Relaxed structures from a DFT study of F on O's site in amorphous InGaZnO4 (cooled at 3 K/ps)

They can include metastable forms and reference structures, such as a clean host or a free molecule. Learned potentials proposed many of the starting structures, and made any amorphous part.

A periodic cell (FGa24In24O95Zn24, charge +1), relaxed in r2SCAN:
168
Lattice="12.8984 0 0 0 12.8984 0 0 0 12.8984" pbc="T T T"
Zn 5.839 8.358 0.053
O 9.722 11.927 0.139
O 1.409 2.912 0.225
Zn 3.352 6.579 0.226
Ga 7.892 12.181 0.306
O 11.338 1.362 0.372
O 7.719 4.272 0.392
Zn 8.022 6.315 0.414
O 12.669 7.087 0.387
O 4.556 2.153 0.514
O 11.531 4.041 0.623
O 5.859 12.202 0.581
Ga 10.931 7.668 0.815
O 7.861 1.024 1.027
Zn 5.879 4.779 1.235
O 9.727 6.389 1.154
O 4.849 9.519 1.209
Ga 0.952 12.262 1.309
O 7.665 10.621 1.425
O 6.438 6.831 1.469
In 12.717 2.419 1.55
In 3.029 3.233 1.593
O 3.982 5.102 1.557
O 12.143 11.614 1.632
Zn 10.621 12.89 1.624
O 2.657 7.64 1.694
In 5.837 1.066 1.829
O 1.054 5.095 1.846
In 8.43 2.817 1.868
Zn 3.015 9.506 1.922
O 2.405 11.338 1.872
Ga 5.923 10.67 2.09
Zn 10.803 5.025 2.17
O 10.751 8.898 2.195
O 0.908 0.859 2.414
In 0.693 7.218 2.358
Zn 9.039 9.809 2.365
O 6.455 3.097 2.601
F 4.014 1.529 2.973
Zn 3.503 6.389 3.009
O 10.165 1.245 3.123
O 11.733 6.495 3.127
O 5.286 12.133 3.11
O 9.502 3.949 3.182
O 0.595 9.134 3.235
O 12.222 3.477 3.293
In 11.82 10.406 3.284
In 6.739 7.563 3.391
Zn 3.343 11.979 3.394
O 2.158 3.237 3.525
Ga 0.846 4.54 3.667
O 6.196 9.57 3.734
O 9.817 11.187 3.717
O 8.744 8.349 3.778
O 7.151 0.942 3.886
Ga 10.507 7.582 3.963
O 1.784 6.211 4.063
O 3.289 9.885 4.073
Zn 8.921 0.064 4.183
Zn 0.749 0.344 4.244
Ga 11.02 2.467 4.262
O 4.77 6.996 4.278
O 7.109 5.794 4.438
Ga 6.362 2.615 4.486
O 4.872 3.773 4.742
Ga 6.078 12.533 4.807
In 3.367 2.262 4.931
O 12.841 11.476 4.881
O 2.61 0.116 4.951
In 8.776 4.785 5.022
Ga 4.867 9.649 5.017
In 1.434 9.741 5.015
Ga 5.412 5.49 5.136
O 11.086 9.023 5.12
O 12.372 1.434 5.289
In 9.013 9.934 5.335
O 10.156 6.355 5.393
O 7.625 11.622 5.417
O 5.263 1.253 5.626
O 10.406 3.462 5.717
O 0.278 4.792 5.671
O 4.896 11.409 5.742
O 7.506 3.236 5.81
Ga 1.38 6.333 5.855
O 9.575 0.606 6.062
O 0.69 8.039 6.171
In 11.463 12.524 6.191
Zn 0.488 2.799 6.412
Zn 11.366 5.091 6.367
Ga 3.32 12.061 6.435
O 2.387 2.845 6.627
O 8.027 8.652 6.649
O 5.115 8.846 6.645
Zn 9.137 2.34 6.714
Ga 11.945 8.731 6.766
O 2.244 10.591 6.786
O 5.388 5.549 6.97
O 2.779 6.116 6.952
Zn 9.101 7.141 6.981
O 10.116 10.957 7.005
In 8.257 12.245 7.317
O 8.546 5.368 7.376
Ga 5.254 1.277 7.545
In 6.786 4.192 7.775
In 4.324 7.255 7.769
O 10.783 7.816 7.818
Ga 6.633 9.104 7.751
O 3.783 0.198 7.857
In 3.34 4.22 7.887
O 6.876 0.719 8.144
O 12.473 2.608 8.11
O 5.064 3.008 8.112
O 12.678 9.794 8.127
O 12.143 12.57 8.126
O 8.553 2.894 8.422
O 11.392 5.145 8.385
Ga 1.621 9.887 8.392
O 7.126 10.717 8.457
O 1.502 4.701 8.894
O 5.979 7.865 8.951
O 2.683 8.374 9.001
In 11.025 11.001 9.015
Ga 12.574 1.097 9.16
Ga 12.74 4.064 9.173
In 9.277 4.71 9.318
Ga 11.373 6.85 9.26
O 9.126 12.523 9.297
O 3.995 5.729 9.471
Zn 2.941 12.85 9.582
In 1.944 6.505 9.798
O 2.277 10.964 9.755
O 1.324 0.947 9.919
In 8.066 1.417 9.852
O 7.176 4.926 9.884
Ga 8.042 11.102 9.995
O 0.016 7.28 10.096
O 9.867 6.505 10.233
O 9.417 9.932 10.288
O 11.35 1.349 10.508
In 5.915 6.554 10.582
O 3.333 2.748 10.867
In 3.398 9.289 10.925
O 11.93 11.22 10.929
O 4.313 0.131 11.015
O 9.008 3.224 10.998
O 12.357 4.151 10.951
Zn 9.108 8.092 11.038
O 6.502 2.174 11.083
Zn 3.732 4.558 11.168
O 5.229 10.098 11.197
Zn 1.009 11.167 11.283
O 7.303 12.09 11.343
Ga 7.136 3.874 11.528
Zn 1.718 1.772 11.586
Ga 4.738 1.845 11.586
Ga 5.432 11.78 11.728
In 10.871 2.918 11.841
O 2.168 5.708 11.781
O 4.38 7.556 11.78
Zn 12.878 8.338 11.751
Zn 11.884 0.075 11.879
O 7.409 7.556 11.851
O 1.559 9.398 11.926
O 5.508 4.868 11.963
O 10.812 8.617 12.13
Zn 10.467 10.492 12.081
O 0.969 12.764 12.429
In 0.396 5.005 12.72

A periodic cell (FGa24In24O95Zn24, charge +1), relaxed in HSE06:
168
Lattice="12.8984 0 0 0 12.8984 0 0 0 12.8984" pbc="T T T"
Zn 3.269 6.643 0.193
O 9.72 11.928 0.175
O 1.419 2.915 0.25
Ga 7.897 12.188 0.339
O 11.354 1.375 0.371
O 7.63 4.331 0.358
Zn 8.012 6.405 0.383
O 12.662 7.097 0.387
O 4.566 2.139 0.518
O 11.543 4.034 0.61
O 5.858 12.21 0.608
Ga 10.931 7.685 0.82
Zn 5.794 4.982 1.047
O 7.861 1.035 1.065
O 9.728 6.394 1.077
O 4.845 9.536 1.232
Ga 0.947 12.263 1.337
O 6.439 6.895 1.44
O 7.66 10.627 1.446
O 3.931 5.124 1.505
Zn 10.65 0.008 1.63
In 12.717 2.425 1.552
In 3.058 3.227 1.572
O 12.15 11.594 1.645
O 2.616 7.661 1.697
In 5.826 1.046 1.849
In 8.299 2.904 1.798
O 1.017 5.122 1.846
O 2.392 11.346 1.917
Zn 3.023 9.517 1.951
Zn 10.776 5.028 2.123
Ga 5.93 10.662 2.117
O 10.73 8.906 2.199
O 0.87 0.857 2.435
In 0.661 7.224 2.366
Zn 9.02 9.817 2.412
O 6.407 2.988 2.658
F 3.961 1.461 2.954
Zn 3.468 6.391 2.987
O 9.45 3.95 3.079
O 11.685 6.509 3.088
O 5.318 12.13 3.138
O 10.307 1.148 3.219
O 12.242 3.455 3.307
O 0.563 9.123 3.266
In 11.804 10.401 3.292
In 6.723 7.552 3.382
Zn 3.368 12.008 3.402
O 2.203 3.269 3.497
Ga 0.856 4.534 3.651
O 6.18 9.548 3.742
O 8.725 8.34 3.796
O 9.812 11.152 3.768
O 7.213 0.889 3.981
Ga 10.483 7.578 3.968
O 1.757 6.211 4.057
O 3.281 9.878 4.095
Zn 8.975 0.057 4.22
O 4.775 6.943 4.237
Zn 0.748 0.318 4.262
Ga 11.12 2.391 4.307
O 7.125 5.795 4.429
Ga 6.379 2.556 4.524
O 4.896 3.742 4.771
Ga 6.115 12.503 4.841
In 3.378 2.266 4.906
In 8.788 4.746 4.931
O 12.819 11.46 4.899
O 2.61 0.125 4.964
In 1.429 9.747 5.016
Ga 4.863 9.661 5.025
Ga 5.431 5.461 5.111
O 11.07 8.997 5.14
O 12.428 1.415 5.362
O 10.136 6.313 5.364
In 9.025 9.918 5.378
O 7.621 11.559 5.494
O 5.26 1.238 5.625
O 10.402 3.441 5.664
O 0.277 4.794 5.679
O 4.886 11.41 5.748
O 7.525 3.251 5.804
Ga 1.372 6.333 5.848
O 9.595 0.585 6.12
O 0.701 8.044 6.166
In 11.474 12.507 6.229
Zn 0.536 2.811 6.45
Zn 11.348 5.062 6.363
Ga 3.319 12.074 6.438
O 2.434 2.865 6.605
O 5.13 8.844 6.638
Zn 9.141 2.346 6.704
O 8.048 8.648 6.692
Ga 11.956 8.717 6.767
O 2.233 10.609 6.781
O 5.393 5.555 6.946
O 2.783 6.13 6.93
Zn 9.106 7.113 6.955
O 10.13 10.951 7.048
In 8.264 12.237 7.349
O 8.557 5.356 7.394
Ga 5.254 1.294 7.539
In 6.8 4.211 7.748
In 4.328 7.257 7.738
In 3.367 4.247 7.848
O 10.812 7.762 7.786
Ga 6.638 9.111 7.758
O 3.79 0.209 7.857
O 6.873 0.726 8.131
O 12.522 2.598 8.136
O 5.083 3.029 8.094
O 12.681 9.782 8.129
O 12.147 12.561 8.154
O 8.558 2.906 8.42
O 11.391 5.11 8.394
Ga 1.622 9.891 8.38
O 7.133 10.709 8.496
O 1.514 4.702 8.87
O 5.946 7.879 8.943
O 2.675 8.372 8.979
In 11.049 10.985 9.03
Ga 12.598 1.088 9.176
Ga 12.759 4.063 9.184
Ga 11.377 6.82 9.244
In 9.269 4.718 9.32
O 9.095 12.562 9.326
O 3.981 5.738 9.439
Zn 2.965 12.845 9.587
O 2.291 10.953 9.746
In 8.049 1.449 9.821
In 1.936 6.506 9.763
O 7.171 4.943 9.868
O 1.333 0.91 9.951
Ga 8.062 11.118 10.016
O 0.015 7.266 10.075
O 9.87 6.51 10.216
O 9.448 9.958 10.278
O 11.381 1.361 10.519
In 5.896 6.567 10.555
O 3.342 2.728 10.893
In 3.373 9.284 10.885
O 11.939 11.233 10.935
O 4.344 0.119 11.024
O 9.018 3.252 11.003
O 12.377 4.147 10.958
Zn 9.128 8.107 11.018
O 6.512 2.182 11.077
Zn 3.685 4.558 11.121
O 5.188 10.075 11.287
Zn 1.018 11.168 11.287
O 7.3 12.025 11.394
Ga 7.123 3.895 11.487
Zn 1.735 1.754 11.615
Ga 4.753 1.835 11.595
O 2.138 5.717 11.75
O 4.348 7.561 11.743
Zn 12.868 8.321 11.736
In 10.884 2.921 11.832
O 7.388 7.6 11.795
Ga 5.436 11.769 11.766
Zn 11.914 0.089 11.887
O 5.473 4.886 11.89
O 1.552 9.384 11.888
O 10.808 8.633 12.137
Zn 10.482 10.514 12.094
O 0.985 12.752 12.457
In 0.391 5.012 12.726
Zn 5.8 8.499 12.823

A periodic cell (FGa24In24O95Zn24, charge -1), relaxed in r2SCAN:
168
Lattice="12.8984 0 0 0 12.8984 0 0 0 12.8984" pbc="T T T"
Zn 3.154 6.807 0.096
Zn 7.991 6.611 0.231
O 1.354 2.968 0.269
O 7.628 4.626 0.265
O 12.7 7.096 0.333
Ga 7.997 11.964 0.327
O 11.33 1.391 0.392
O 6.074 12.411 0.495
O 4.603 2.162 0.651
O 11.513 4.084 0.665
Ga 10.953 7.698 0.697
Zn 5.669 5.481 0.996
O 9.682 6.481 0.991
O 4.667 9.806 1.088
O 6.444 7.355 1.245
O 7.564 10.293 1.173
O 3.775 5.305 1.392
Ga 0.893 12.378 1.351
In 3.074 3.333 1.51
Zn 10.411 0.108 1.57
In 12.645 2.463 1.621
O 12.066 11.805 1.634
O 8.39 0.209 1.748
O 2.566 7.749 1.663
O 10.741 9.188 1.737
In 6.274 1.108 1.869
O 0.977 5.146 1.882
Zn 2.952 9.602 1.987
In 7.586 3.559 2.102
Zn 10.598 5.078 2.077
Ga 5.952 10.504 2.128
O 2.264 11.417 2.094
In 0.628 7.243 2.346
Zn 8.968 9.669 2.267
O 0.974 0.98 2.455
O 6.4 5.139 2.857
F 4.175 1.378 3.05
Zn 3.462 6.527 2.964
O 11.585 6.602 2.977
O 5.453 12.056 3.059
O 9.299 4.127 3.153
O 0.448 9.152 3.196
In 11.714 10.455 3.152
Zn 3.494 12.317 3.193
In 6.825 7.323 3.342
O 10.598 1.056 3.395
O 12.266 3.497 3.405
O 2.334 3.356 3.49
O 9.687 11.078 3.648
Ga 0.909 4.547 3.679
O 8.819 8.246 3.688
O 6.192 9.391 3.672
Zn 8.954 0.092 3.861
O 7.146 0.915 4.069
O 1.757 6.267 4.077
Ga 10.496 7.487 4.11
O 3.199 9.485 4.059
Zn 0.744 0.3 4.23
O 4.78 6.868 4.267
Ga 11.225 2.383 4.441
O 5.094 3.497 4.636
Ga 5.598 5.296 4.845
O 12.771 11.476 4.814
Ga 6.089 12.347 4.831
O 2.631 0.146 4.928
In 3.398 2.22 4.877
Ga 4.806 9.468 4.909
In 1.355 9.759 4.947
Ga 6.421 2.297 5.015
In 8.806 4.77 5.077
O 7.266 6.135 5.105
O 11.051 8.997 5.117
In 9.014 9.906 5.298
O 12.554 1.421 5.459
O 10.25 6.284 5.506
O 7.554 11.47 5.517
O 4.758 11.274 5.568
O 0.364 4.773 5.713
O 5.275 1.042 5.84
O 10.442 3.435 5.754
Ga 1.363 6.384 5.866
O 7.597 3.222 6.007
O 9.557 0.595 6.07
O 0.618 8.063 6.136
In 11.447 12.518 6.172
Zn 11.453 5.011 6.43
Ga 3.307 12.039 6.391
Zn 0.62 2.782 6.546
O 2.514 2.846 6.603
O 5.148 8.816 6.582
O 8.105 8.657 6.664
O 2.159 10.63 6.73
O 5.194 5.272 6.798
Ga 11.889 8.743 6.785
Zn 9.276 2.305 6.853
Zn 9.048 7.076 7.015
O 10.149 10.93 6.964
O 2.61 6.218 7.158
In 8.287 12.243 7.307
O 8.589 5.309 7.503
In 4.436 7.14 7.567
Ga 6.663 9.102 7.685
Ga 5.243 1.158 7.754
In 6.776 4.213 7.831
O 10.751 7.807 7.847
O 3.768 0.067 7.907
In 3.438 4.203 7.87
O 12.666 9.798 8.12
O 12.137 12.58 8.119
O 12.483 2.596 8.161
O 5.111 2.92 8.227
O 6.891 0.638 8.289
O 11.494 5.115 8.4
Ga 1.61 9.912 8.358
O 7.099 10.699 8.446
O 8.61 2.811 8.532
O 6.051 7.747 8.785
O 1.62 4.542 8.996
O 2.716 8.456 8.958
In 11.029 11.001 8.996
Ga 12.527 1.074 9.213
Ga 12.806 4.033 9.239
Ga 11.397 6.811 9.24
O 9.188 12.484 9.261
In 9.29 4.627 9.407
O 4.055 5.736 9.409
In 1.993 6.521 9.567
Zn 2.894 12.879 9.635
O 2.243 10.999 9.744
O 1.3 0.999 9.942
O 7.15 4.914 9.893
Ga 8.081 11.075 9.946
In 8.084 1.351 9.973
O 0.082 7.268 9.972
O 9.926 6.41 10.246
O 9.445 9.885 10.156
O 11.294 1.342 10.546
In 5.863 6.602 10.526
In 3.388 9.382 10.846
Zn 9.138 8.063 10.852
O 11.964 11.213 10.895
O 4.325 0.172 11.027
O 3.298 2.75 11.027
O 12.336 4.135 10.99
O 8.965 3.193 11.099
Zn 3.61 4.598 11.145
O 6.492 2.186 11.21
O 5.257 10.169 11.226
Zn 0.99 11.201 11.318
O 7.373 12.123 11.264
Ga 7.054 3.934 11.547
O 7.391 7.692 11.595
Zn 0.067 8.285 11.65
Zn 1.653 1.754 11.664
Ga 4.722 1.864 11.725
O 2.095 5.803 11.665
O 4.344 7.668 11.7
Ga 5.516 11.876 11.716
In 10.841 2.927 11.909
O 5.389 4.963 11.9
O 10.902 8.492 11.895
O 1.575 9.425 11.911
Zn 11.665 12.888 11.929
Zn 10.543 10.329 12.033
O 0.967 12.8 12.457
In 0.395 5.018 12.725
O 9.797 11.885 12.716
Zn 5.788 8.708 12.76

A periodic cell (FGa24In24O95Zn24, charge -1), relaxed in HSE06:
168
Lattice="12.8984 0 0 0 12.8984 0 0 0 12.8984" pbc="T T T"
Zn 3.131 6.803 0.097
O 7.624 4.616 0.248
Zn 7.981 6.605 0.225
O 1.365 2.968 0.281
O 12.687 7.099 0.339
Ga 8.002 11.945 0.339
O 11.326 1.409 0.395
O 6.074 12.42 0.521
O 4.62 2.176 0.65
O 11.524 4.08 0.651
Ga 10.947 7.715 0.707
Zn 5.662 5.476 0.991
O 9.679 6.495 0.971
O 4.674 9.805 1.12
O 6.442 7.348 1.248
O 7.568 10.295 1.208
O 3.766 5.298 1.375
Ga 0.885 12.372 1.364
In 3.09 3.329 1.491
Zn 10.416 0.119 1.573
In 12.654 2.462 1.608
O 2.544 7.752 1.668
O 12.064 11.799 1.658
O 8.398 0.189 1.758
O 10.742 9.172 1.785
In 6.314 1.11 1.87
O 0.962 5.168 1.876
Zn 10.592 5.092 2.046
Zn 2.959 9.6 2.01
In 7.585 3.562 2.083
O 2.259 11.418 2.105
Ga 5.959 10.5 2.153
Zn 8.972 9.675 2.306
In 0.61 7.252 2.35
O 0.951 0.973 2.46
O 6.404 5.125 2.842
F 4.185 1.372 3.046
Zn 3.441 6.511 2.954
O 11.572 6.612 2.975
O 9.29 4.139 3.121
O 5.455 12.041 3.086
O 0.435 9.147 3.227
In 11.716 10.457 3.168
Zn 3.5 12.324 3.188
In 6.808 7.322 3.34
O 10.589 1.057 3.41
O 12.29 3.476 3.397
O 2.348 3.362 3.462
Ga 0.917 4.544 3.659
O 8.802 8.246 3.71
O 6.178 9.377 3.688
O 9.698 11.068 3.688
Zn 8.956 0.084 3.867
O 7.148 0.908 4.076
O 1.743 6.258 4.07
Ga 10.484 7.497 4.106
O 3.196 9.499 4.086
Zn 0.741 0.294 4.241
O 4.782 6.841 4.239
Ga 11.244 2.378 4.437
O 5.098 3.492 4.632
Ga 5.604 5.286 4.826
O 12.76 11.475 4.834
Ga 6.093 12.348 4.845
O 2.638 0.16 4.93
In 3.401 2.23 4.856
Ga 4.804 9.489 4.926
Ga 6.422 2.295 5.005
In 8.809 4.77 5.035
In 1.355 9.76 4.959
O 7.269 6.121 5.076
O 11.039 8.987 5.141
In 9.019 9.91 5.33
O 12.553 1.419 5.468
O 10.238 6.274 5.487
O 7.558 11.474 5.539
O 4.764 11.281 5.597
O 10.439 3.439 5.725
O 0.36 4.778 5.712
O 5.281 1.047 5.835
Ga 1.368 6.377 5.858
O 7.596 3.241 5.977
O 9.56 0.592 6.104
O 0.631 8.059 6.132
In 11.442 12.525 6.184
Zn 11.443 5.009 6.423
Ga 3.304 12.052 6.392
Zn 0.634 2.789 6.544
O 2.531 2.873 6.572
O 5.15 8.809 6.586
O 8.106 8.662 6.683
O 2.155 10.642 6.731
Zn 9.266 2.325 6.827
O 5.206 5.28 6.786
Ga 11.905 8.724 6.785
Zn 9.057 7.075 6.996
O 10.138 10.949 6.989
O 2.634 6.222 7.128
In 8.282 12.249 7.324
O 8.576 5.32 7.506
In 4.448 7.132 7.558
Ga 5.239 1.176 7.74
Ga 6.659 9.105 7.694
In 3.445 4.221 7.843
In 6.779 4.225 7.808
O 10.776 7.774 7.831
O 3.766 0.088 7.899
O 12.668 9.798 8.11
O 12.123 12.588 8.125
O 12.534 2.587 8.177
O 5.114 2.939 8.199
O 6.88 0.647 8.281
O 11.491 5.089 8.403
Ga 1.611 9.914 8.354
O 8.593 2.837 8.508
O 7.108 10.696 8.459
O 6.032 7.754 8.789
O 1.624 4.562 8.969
O 2.692 8.45 8.965
In 11.038 10.999 8.986
Ga 12.554 1.066 9.221
Ga 12.82 4.034 9.242
Ga 11.402 6.784 9.231
O 9.151 12.52 9.288
In 9.266 4.644 9.4
O 4.048 5.74 9.395
In 1.995 6.519 9.571
Zn 2.924 12.862 9.641
O 2.247 10.991 9.739
In 8.076 1.395 9.933
O 7.138 4.915 9.881
O 1.317 0.964 9.959
O 0.08 7.246 9.967
Ga 8.085 11.084 9.955
O 9.46 9.899 10.137
O 9.925 6.413 10.228
In 5.857 6.608 10.524
O 11.332 1.353 10.553
Zn 9.143 8.067 10.846
In 3.361 9.365 10.843
O 11.961 11.226 10.873
O 4.344 0.166 11.049
O 3.314 2.74 11.044
O 12.361 4.131 10.993
O 8.99 3.205 11.07
Zn 3.611 4.594 11.128
O 6.508 2.189 11.197
O 5.196 10.163 11.26
Zn 0.985 11.206 11.308
O 7.36 12.029 11.321
Ga 7.047 3.942 11.531
O 7.39 7.681 11.58
Zn 0.05 8.268 11.644
Zn 1.668 1.741 11.675
Ga 4.739 1.857 11.733
O 2.086 5.794 11.659
O 4.329 7.658 11.696
Ga 5.507 11.853 11.758
In 10.856 2.933 11.894
O 5.391 4.969 11.884
O 10.888 8.505 11.911
O 1.554 9.42 11.886
Zn 11.661 12.895 11.934
Zn 10.542 10.348 11.995
O 0.956 12.788 12.474
In 0.395 5.021 12.73
O 9.803 11.887 12.725
Zn 5.753 8.697 12.771
